Relaxed structures from a DFT study of F on O's site in amorphous InGaZnO4 (cooled at 3 K/ps)

They can include metastable forms and reference structures, such as a clean host or a free molecule. Learned potentials proposed many of the starting structures, and made any amorphous part.

A periodic cell (FGa24In24O95Zn24, charge +1), relaxed in r2SCAN:
168
Lattice="12.899 0 0 0 12.899 0 0 0 12.899" pbc="T T T"
O 11.243 3.411 0.016
O 5.176 3.815 0.223
O 5.451 6.611 0.216
O 1.749 2.9 0.312
O 7.839 4.54 0.312
O 2.253 7.789 0.536
O 8.047 8.149 0.535
O 10.998 8.572 0.547
O 8.666 10.974 0.755
O 0.135 5.28 0.899
Ga 9.612 7.354 0.899
Ga 6.227 5.114 1.044
Zn 2.072 0.916 1.066
O 6.907 1.705 1.107
Ga 5.207 1.091 1.214
Zn 3.522 3.522 1.179
In 4.388 8.37 1.165
Zn 1.468 9.63 1.207
O 3.306 10.281 1.169
In 8.399 0.188 1.315
In 9.757 4.356 1.291
Zn 10.37 10.184 1.405
In 12.843 3.28 1.472
O 5.292 12.148 1.563
Ga 11.551 0.189 1.706
In 1.745 6.208 1.812
Zn 7.563 9.562 1.898
O 3.682 1.746 2.005
O 10.103 1.237 2.141
O 0.16 1.259 2.096
O 9.501 6.255 2.413
Ga 3.736 11.526 2.419
O 2.897 4.677 2.511
O 11.261 11.47 2.525
O 5.818 9.066 2.609
O 2.203 12.506 2.721
O 11.263 3.92 2.818
O 6.074 5.43 2.827
F 8.48 3.672 2.884
O 3.378 7.372 2.86
O 9.281 9.389 2.973
O 1.161 9.586 3.083
O 8.027 12.153 3.17
O 0.72 6.759 3.547
Ga 1.083 0.737 3.701
O 5.624 1.414 3.699
Zn 10.235 2.314 3.741
Zn 11.949 5.545 3.668
In 7.883 5.694 3.767
In 4.138 5.651 3.898
Zn 6.285 12.48 3.949
Zn 7.068 2.554 4.026
Ga 2.007 8.18 3.987
In 9.699 11.251 4.032
Ga 3.866 1.987 4.131
O 1.945 2.268 4.092
Zn 10.072 8.109 4.128
O 4.589 11.305 4.08
Ga 5.081 9.425 4.247
In 0.17 10.477 4.644
O 12.736 12.605 4.575
O 8.688 1.968 4.934
O 4.166 3.674 4.89
O 3.47 8.897 4.946
O 11.268 6.862 4.995
O 8.478 7.139 5.085
O 11.065 9.879 5.059
O 7.303 4.191 5.163
O 11.448 2.092 5.272
O 0.026 4.558 5.288
Zn 1.936 3.787 5.38
O 6.383 9.304 5.511
O 5.24 6.298 5.58
Zn 3.365 11.936 5.554
O 3.578 0.906 5.739
O 2.408 5.776 5.654
O 0.967 8.566 5.708
O 7.002 12.417 5.791
O 9.986 12.466 5.8
Ga 11.651 0.395 5.917
In 0.37 6.579 5.921
Zn 5.626 4.276 6.012
Ga 8.435 0.576 6.117
Zn 6.729 7.492 6.068
O 1.587 11.183 6.11
Ga 11.725 3.597 6.232
Zn 9.84 6.505 6.356
Zn 8.478 3.446 6.518
O 10.142 4.573 6.49
In 2.634 9.36 6.844
Zn 11.024 9.426 6.896
In 6.315 10.841 6.891
O 4.196 10.885 6.985
O 1.875 2.946 7.211
In 3.752 6.008 7.204
Ga 3.073 1.558 7.406
O 12.506 0.483 7.511
O 7.943 1.669 7.557
O 5.332 4.689 7.843
O 7.408 7.002 7.795
O 10.297 7.862 7.798
O 0.034 6.225 7.993
O 3.573 7.879 7.951
O 11.97 3.405 8.082
O 11.899 10.603 8.051
In 0.837 11.815 8.063
O 7.804 10.198 8.2
O 4.602 2.103 8.306
Zn 6.215 1.076 8.524
O 8.433 4.18 8.48
Zn 10.426 4.611 8.516
O 2.684 0.14 8.647
In 0.985 4.37 8.576
O 5.801 12.107 8.698
O 2.216 10.354 8.775
Ga 3.987 11.355 8.833
Zn 11.805 1.59 8.901
O 2.969 4.988 8.917
In 8.534 8.308 8.891
In 6.764 5.53 9.132
Zn 11.765 7.247 9.193
Ga 8.525 2.531 9.327
Ga 4.319 3.677 9.254
O 5.097 9.785 9.397
O 9.964 1.409 9.615
Ga 4.221 8.205 9.634
Ga 6.746 10.616 9.716
Ga 11.319 10.708 9.792
O 10.783 5.639 10.092
O 7.161 1.61 10.201
O 5.335 6.92 10.304
O 11.393 8.897 10.335
O 0.101 11.58 10.274
O 3.104 2.768 10.53
O 5.737 4.141 10.458
O 9.831 11.414 10.534
O 0.521 4.258 10.627
O 8.025 6.516 10.563
O 7.813 9.19 10.624
Zn 8.489 0.043 10.658
O 12.49 1.565 10.697
O 2.747 8.402 10.745
O 3.638 11.542 10.786
In 3.242 0.747 10.86
In 1.878 10.345 10.893
O 8.977 3.502 11.058
Ga 9.208 5.314 11.181
O 7.014 11.649 11.232
O 0.158 7.095 11.467
Ga 0.057 0.039 11.578
Ga 1.98 3.761 11.58
Zn 4.716 5.386 11.622
In 10.597 1.837 11.681
Ga 2 7.08 11.746
In 6.713 7.818 11.818
Zn 8.67 10.488 11.827
In 12.092 5.238 11.873
O 2.785 5.423 11.963
Ga 12.151 8.636 12.006
In 7.042 2.721 12.083
O 1.76 0.071 12.245
O 4.79 0.695 12.284
O 8.81 1.026 12.332
O 0.533 9.894 12.442
In 5.185 11.428 12.379
O 5.448 9.372 12.521
O 10.177 5.942 12.675
O 11.58 0.069 12.784

A periodic cell (FGa24In24O95Zn24, charge +1), relaxed in HSE06:
168
Lattice="12.899 0 0 0 12.899 0 0 0 12.899" pbc="T T T"
O 11.237 3.42 0.009
O 5.199 3.816 0.219
O 5.471 6.612 0.223
O 1.746 2.915 0.312
O 7.85 4.52 0.339
O 2.275 7.764 0.544
O 8.057 8.169 0.508
O 10.992 8.578 0.538
O 8.669 10.985 0.745
O 0.152 5.271 0.895
Ga 9.608 7.359 0.881
Ga 6.237 5.112 1.047
Zn 2.076 0.933 1.06
Ga 5.195 1.069 1.142
O 6.898 1.666 1.07
Zn 3.535 3.514 1.177
In 4.399 8.366 1.182
Zn 1.477 9.614 1.216
O 3.307 10.242 1.226
In 8.41 0.186 1.312
In 9.765 4.374 1.294
In 12.832 3.281 1.449
Zn 10.365 10.19 1.408
O 5.271 12.137 1.515
Ga 11.554 0.201 1.708
In 1.753 6.2 1.819
Zn 7.571 9.561 1.896
O 3.708 1.736 1.976
O 10.102 1.232 2.149
O 0.157 1.277 2.101
O 9.479 6.265 2.396
Ga 3.745 11.533 2.415
O 2.937 4.699 2.491
O 11.251 11.487 2.522
O 5.825 9.062 2.616
O 2.211 12.511 2.708
O 11.269 3.931 2.8
O 6.089 5.437 2.827
F 8.495 3.676 2.894
O 3.38 7.375 2.876
O 9.285 9.409 2.984
O 1.113 9.566 3.091
O 8.037 12.166 3.165
O 0.736 6.745 3.546
Ga 1.097 0.739 3.687
O 5.629 1.429 3.739
Zn 10.233 2.317 3.744
Zn 11.97 5.541 3.675
In 7.887 5.699 3.764
In 4.148 5.655 3.892
Zn 7.073 2.571 4.049
Ga 2.003 8.184 3.986
In 9.707 11.269 4.023
Zn 6.301 12.501 3.963
O 1.972 2.258 4.09
Zn 10.072 8.122 4.135
O 4.604 11.323 4.071
Ga 3.881 1.989 4.16
Ga 5.079 9.44 4.242
O 12.761 12.608 4.577
In 0.173 10.474 4.655
O 4.168 3.687 4.892
O 3.456 8.941 4.927
O 8.689 1.979 4.958
O 11.279 6.869 4.991
O 8.478 7.134 5.081
O 11.07 9.901 5.066
O 7.311 4.211 5.173
O 11.448 2.099 5.278
O 0.024 4.559 5.295
Zn 1.94 3.78 5.392
O 6.36 9.308 5.522
O 5.221 6.309 5.575
Zn 3.368 11.929 5.557
O 2.4 5.769 5.675
O 0.981 8.55 5.712
O 3.567 0.901 5.754
O 7.029 12.401 5.799
O 9.996 12.482 5.782
Ga 11.665 0.401 5.905
In 0.379 6.573 5.926
Zn 5.626 4.305 6.01
Ga 8.444 0.579 6.129
Zn 6.722 7.494 6.065
O 1.581 11.169 6.114
Ga 11.726 3.602 6.239
Zn 9.856 6.508 6.344
Zn 8.481 3.451 6.528
O 10.149 4.579 6.506
In 2.639 9.355 6.836
Zn 11.003 9.451 6.906
In 6.304 10.849 6.888
O 4.193 10.88 6.99
O 1.865 2.937 7.223
In 3.742 6.009 7.207
Ga 3.067 1.557 7.417
O 12.498 0.461 7.509
O 7.944 1.658 7.572
O 5.319 4.707 7.842
O 7.379 6.999 7.804
O 10.27 7.878 7.802
O 3.569 7.877 7.946
O 0.023 6.215 7.986
O 11.973 3.398 8.082
O 11.896 10.604 8.067
In 0.83 11.803 8.057
O 7.778 10.191 8.192
O 4.596 2.109 8.306
O 8.431 4.173 8.491
Zn 10.428 4.593 8.528
Zn 6.206 1.077 8.55
In 0.978 4.371 8.58
O 2.68 0.134 8.651
O 5.787 12.102 8.698
O 2.203 10.351 8.761
Ga 3.975 11.349 8.835
Zn 11.8 1.58 8.895
O 2.955 4.977 8.901
In 8.499 8.308 8.87
In 6.751 5.528 9.137
Zn 11.748 7.247 9.184
Ga 8.517 2.528 9.336
Ga 4.307 3.68 9.251
O 5.079 9.787 9.406
O 9.961 1.421 9.626
Ga 4.211 8.202 9.632
Ga 6.731 10.609 9.706
Ga 11.327 10.701 9.807
O 10.786 5.637 10.097
O 7.163 1.618 10.223
O 5.331 6.934 10.31
O 11.425 8.896 10.342
O 0.104 11.573 10.284
O 5.72 4.153 10.441
O 3.093 2.756 10.525
O 9.834 11.399 10.536
O 0.519 4.259 10.628
O 8.008 6.5 10.57
O 7.798 9.176 10.604
Zn 8.498 0.041 10.675
O 12.476 1.554 10.693
O 2.727 8.387 10.729
In 3.221 0.737 10.845
O 3.606 11.526 10.785
In 1.866 10.32 10.87
O 8.972 3.51 11.064
Ga 9.214 5.319 11.174
O 7.01 11.635 11.218
O 0.164 7.085 11.497
Ga 0.059 0.039 11.577
Ga 1.982 3.759 11.574
Zn 4.724 5.387 11.63
In 10.607 1.841 11.679
Ga 2.005 7.072 11.755
In 6.703 7.823 11.814
Zn 8.657 10.473 11.817
In 12.099 5.239 11.877
O 2.79 5.417 11.941
Ga 12.162 8.628 12.014
In 7.083 2.728 12.098
O 1.755 0.1 12.237
O 4.777 0.662 12.235
O 8.836 1.03 12.34
In 5.179 11.413 12.346
O 0.556 9.872 12.438
O 5.433 9.367 12.524
O 10.178 5.942 12.671
O 11.595 0.084 12.791

A periodic cell (FGa24In24O95Zn24, charge -1), relaxed in r2SCAN:
168
Lattice="12.899 0 0 0 12.899 0 0 0 12.899" pbc="T T T"
O 11.276 3.356 0.034
O 1.758 2.861 0.233
O 5.474 6.595 0.216
O 5.088 3.812 0.255
O 11.015 8.586 0.482
O 2.267 7.774 0.583
O 8.098 7.993 0.665
O 8.714 10.947 0.712
O 0.224 5.281 0.792
Ga 6.31 5.053 0.92
Ga 9.743 7.291 0.987
Zn 2.063 0.876 1.066
O 6.919 1.71 1.113
Zn 3.433 3.541 1.151
In 4.409 8.358 1.169
Zn 1.464 9.597 1.232
O 3.302 10.245 1.162
In 8.454 0.21 1.297
In 0.013 3.288 1.412
In 9.679 4.004 1.427
Zn 10.394 10.159 1.414
Ga 5.24 1.12 1.463
O 5.193 12.159 1.476
Ga 11.596 0.17 1.678
In 1.677 6.231 1.894
Zn 7.621 9.54 1.919
O 0.234 1.203 2.047
O 3.599 1.77 1.997
O 10.16 1.203 2.154
Ga 3.721 11.466 2.427
O 2.85 4.676 2.517
O 11.318 11.451 2.51
O 5.845 9.064 2.6
O 6.253 5.269 2.731
O 9.976 6.532 2.652
O 11.49 3.787 2.81
O 2.252 12.5 2.813
O 3.445 7.351 2.874
O 9.299 9.437 3.012
O 1.265 9.641 3.124
O 7.996 12.016 3.066
O 5.534 1.289 3.54
In 8.188 5.434 3.643
O 0.741 6.855 3.624
Ga 1.069 0.736 3.7
Zn 10.261 2.389 3.781
Zn 11.583 5.501 3.76
In 4.27 5.579 3.773
Zn 6.342 12.413 3.945
Zn 6.904 2.526 4
Ga 2.066 8.187 4.022
In 9.739 11.275 4.015
Ga 3.797 1.982 4.102
O 1.894 2.284 4.135
Zn 10.017 8.025 4.086
O 4.632 11.266 4.057
Ga 5.133 9.384 4.252
O 8.544 1.723 4.486
F 9.849 4.394 4.562
O 12.706 12.667 4.606
O 4.351 3.625 4.735
In 0.206 10.503 4.667
O 8.436 6.973 5.037
O 3.53 8.877 4.98
O 7.291 4.063 5.141
O 11.124 9.943 5.057
O 11.255 6.927 5.153
Zn 1.728 3.775 5.404
O 12.759 4.55 5.398
O 11.154 2.133 5.537
O 5.202 6.278 5.533
O 6.437 9.272 5.513
Zn 3.432 11.938 5.528
O 2.344 5.673 5.647
O 3.606 0.916 5.717
O 1.019 8.599 5.751
O 6.987 12.446 5.789
O 9.955 12.475 5.785
In 0.347 6.595 5.885
Ga 11.61 0.421 5.964
Ga 8.433 0.665 5.971
Zn 5.632 4.302 6.019
Zn 6.761 7.403 5.994
O 1.647 11.224 6.102
Ga 11.519 3.697 6.402
Zn 9.785 6.517 6.424
Zn 8.366 3.688 6.681
In 2.673 9.385 6.861
Zn 11.049 9.408 6.862
In 6.379 10.826 6.879
O 10.07 4.692 7.027
O 4.253 10.897 6.979
O 1.896 2.945 7.225
In 3.683 6.03 7.151
Ga 3.089 1.561 7.388
O 7.984 1.745 7.423
O 12.542 0.477 7.516
O 5.246 4.738 7.82
O 7.359 7.014 7.804
O 10.28 7.928 7.817
O 0.107 6.295 7.987
O 3.606 7.892 7.959
O 11.966 10.612 7.996
In 0.891 11.825 8.057
O 11.973 3.399 8.21
O 7.82 10.163 8.218
O 4.622 2.118 8.279
Zn 6.27 1.113 8.427
O 2.74 0.141 8.638
O 8.091 4.145 8.573
In 0.944 4.406 8.575
O 5.859 12.135 8.68
O 2.295 10.384 8.803
Ga 4.045 11.4 8.826
Zn 11.787 1.56 8.891
O 2.912 5.035 8.905
In 8.54 8.25 8.934
Zn 10.443 4.559 8.968
Ga 4.226 3.7 9.192
In 6.66 5.57 9.17
Zn 11.788 7.269 9.167
Ga 8.559 2.53 9.312
O 5.113 9.817 9.431
O 9.917 1.275 9.538
Ga 4.227 8.232 9.649
Ga 6.785 10.613 9.716
Ga 11.381 10.721 9.732
O 7.174 1.633 10.161
O 10.788 5.936 10.225
O 0.168 11.583 10.25
O 5.332 6.954 10.337
O 11.483 8.954 10.3
O 2.997 2.774 10.45
O 5.568 4.118 10.458
O 9.883 11.399 10.474
Zn 8.567 0.051 10.622
O 0.443 4.303 10.628
O 7.999 6.491 10.6
O 12.51 1.532 10.672
O 9.562 3.601 10.676
O 7.848 9.19 10.658
O 2.782 8.427 10.802
O 3.725 11.607 10.821
In 3.285 0.798 10.881
In 1.95 10.386 10.93
O 7.065 11.677 11.209
Ga 8.967 5.194 11.436
Ga 1.915 3.799 11.537
O 0.175 7.126 11.506
Ga 0.092 0.023 11.566
In 10.634 1.851 11.641
Zn 4.672 5.441 11.617
Ga 1.987 7.091 11.786
Zn 8.768 10.508 11.79
In 11.984 5.285 11.888
O 2.769 5.43 11.926
In 6.784 7.822 11.886
In 6.488 2.537 11.978
Ga 12.193 8.68 11.973
O 1.808 0.038 12.235
O 4.926 0.917 12.244
O 8.87 1.008 12.302
In 5.275 11.467 12.36
O 0.578 9.93 12.456
O 5.52 9.393 12.562
O 7.658 4.388 12.657
O 11.621 0.017 12.761
O 10.067 5.77 12.855

A periodic cell (FGa24In24O95Zn24, charge -1), relaxed in HSE06:
168
Lattice="12.899 0 0 0 12.899 0 0 0 12.899" pbc="T T T"
O 11.269 3.365 0.03
O 1.751 2.879 0.237
O 5.487 6.601 0.214
O 5.094 3.821 0.261
O 11.01 8.598 0.478
O 2.287 7.753 0.593
O 8.108 7.997 0.639
O 8.702 10.947 0.704
O 0.235 5.278 0.797
Ga 6.325 5.058 0.909
Ga 9.748 7.293 0.974
Zn 2.062 0.894 1.068
O 6.92 1.679 1.057
Zn 3.432 3.536 1.149
In 4.422 8.357 1.183
Zn 1.479 9.585 1.241
O 3.31 10.215 1.216
In 8.47 0.213 1.287
Ga 5.248 1.114 1.449
In -0.001 3.292 1.397
In 9.691 4.022 1.439
Zn 10.381 10.17 1.417
O 5.172 12.16 1.439
Ga 11.597 0.189 1.681
In 1.687 6.223 1.901
Zn 7.629 9.522 1.908
O 3.615 1.77 1.991
O 0.235 1.22 2.058
O 10.162 1.219 2.154
Ga 3.731 11.476 2.428
O 2.89 4.701 2.503
O 11.297 11.475 2.504
O 9.975 6.549 2.643
O 5.854 9.059 2.606
O 6.28 5.294 2.716
O 11.495 3.799 2.799
O 2.262 12.507 2.81
O 3.457 7.354 2.887
O 9.297 9.454 3.025
O 1.221 9.62 3.132
O 8.029 12.06 3.068
O 5.548 1.292 3.525
In 8.202 5.423 3.642
O 0.76 6.835 3.627
Ga 1.08 0.74 3.696
In 4.315 5.582 3.741
Zn 10.26 2.387 3.789
Zn 11.602 5.51 3.76
Zn 6.365 12.424 3.945
Zn 6.902 2.536 4.028
Ga 2.063 8.186 4.021
O 4.65 11.278 4.048
In 9.751 11.287 4.01
Ga 3.812 1.986 4.099
O 1.913 2.279 4.141
Zn 10.001 8.016 4.078
Ga 5.13 9.393 4.246
O 8.544 1.749 4.534
F 9.866 4.401 4.571
O 12.732 12.665 4.612
O 4.393 3.628 4.698
In 0.214 10.495 4.684
O 8.437 6.957 5.035
O 3.517 8.915 4.962
O 11.136 9.972 5.07
O 7.292 4.083 5.154
O 11.264 6.941 5.155
Zn 1.704 3.763 5.423
O 12.744 4.555 5.403
O 11.179 2.132 5.533
O 5.176 6.284 5.523
O 6.415 9.269 5.521
Zn 3.438 11.936 5.53
O 3.613 0.917 5.716
O 2.314 5.654 5.7
O 1.034 8.582 5.757
O 7.008 12.421 5.788
O 9.966 12.484 5.772
In 0.348 6.591 5.898
Ga 11.624 0.42 5.955
Ga 8.438 0.653 5.986
Zn 5.623 4.327 6.017
Zn 6.756 7.397 5.986
O 1.647 11.212 6.109
Ga 11.509 3.699 6.403
Zn 9.802 6.508 6.419
Zn 8.363 3.664 6.69
In 2.679 9.382 6.853
Zn 11.034 9.426 6.872
In 6.365 10.826 6.873
O 10.062 4.682 7.041
O 4.251 10.892 6.98
O 1.886 2.928 7.238
In 3.671 6.031 7.157
Ga 3.09 1.557 7.388
O 7.978 1.725 7.437
O 12.531 0.45 7.519
O 5.229 4.752 7.822
O 7.323 7.013 7.812
O 10.25 7.942 7.823
O 0.085 6.283 7.988
O 3.595 7.889 7.955
O 11.974 10.603 8.013
In 0.888 11.814 8.054
O 11.978 3.394 8.203
O 7.79 10.16 8.21
O 4.616 2.125 8.276
Zn 6.262 1.115 8.452
O 2.743 0.132 8.633
O 8.062 4.129 8.577
In 0.934 4.409 8.577
O 5.843 12.131 8.677
O 2.288 10.383 8.794
Ga 4.034 11.4 8.824
Zn 11.78 1.553 8.884
O 2.895 5.023 8.895
In 8.5 8.254 8.91
Zn 10.461 4.548 8.98
Ga 4.209 3.7 9.189
In 6.651 5.562 9.173
Zn 11.768 7.271 9.17
Ga 8.548 2.532 9.33
O 5.092 9.819 9.437
O 9.908 1.284 9.541
Ga 4.217 8.229 9.644
Ga 6.764 10.61 9.707
Ga 11.395 10.713 9.746
O 7.172 1.64 10.186
O 10.798 5.928 10.236
O 5.328 6.961 10.335
O 11.521 8.954 10.311
O 0.177 11.581 10.258
O 2.99 2.763 10.451
O 5.546 4.122 10.453
O 9.884 11.373 10.466
Zn 8.587 0.044 10.627
O 0.441 4.303 10.631
O 7.987 6.48 10.598
O 7.828 9.179 10.637
O 12.492 1.522 10.668
O 9.565 3.606 10.669
O 2.767 8.415 10.79
O 3.704 11.601 10.829
In 3.277 0.793 10.882
In 1.944 10.367 10.908
O 7.055 11.668 11.194
Ga 8.963 5.193 11.437
Ga 1.915 3.799 11.531
O 0.179 7.119 11.543
Ga 0.099 0.028 11.565
In 10.642 1.861 11.637
Zn 4.672 5.454 11.619
Ga 1.989 7.088 11.797
Zn 8.75 10.498 11.779
In 11.991 5.288 11.894
O 2.767 5.428 11.909
In 6.778 7.824 11.877
In 6.444 2.553 11.966
Ga 12.206 8.678 11.986
O 1.808 0.072 12.232
O 4.913 0.923 12.219
O 8.929 0.966 12.305
In 5.274 11.462 12.34
O 0.607 9.914 12.452
O 7.646 4.386 12.634
O 5.514 9.393 12.565
O 11.651 0.026 12.773
O 10.068 5.771 12.85
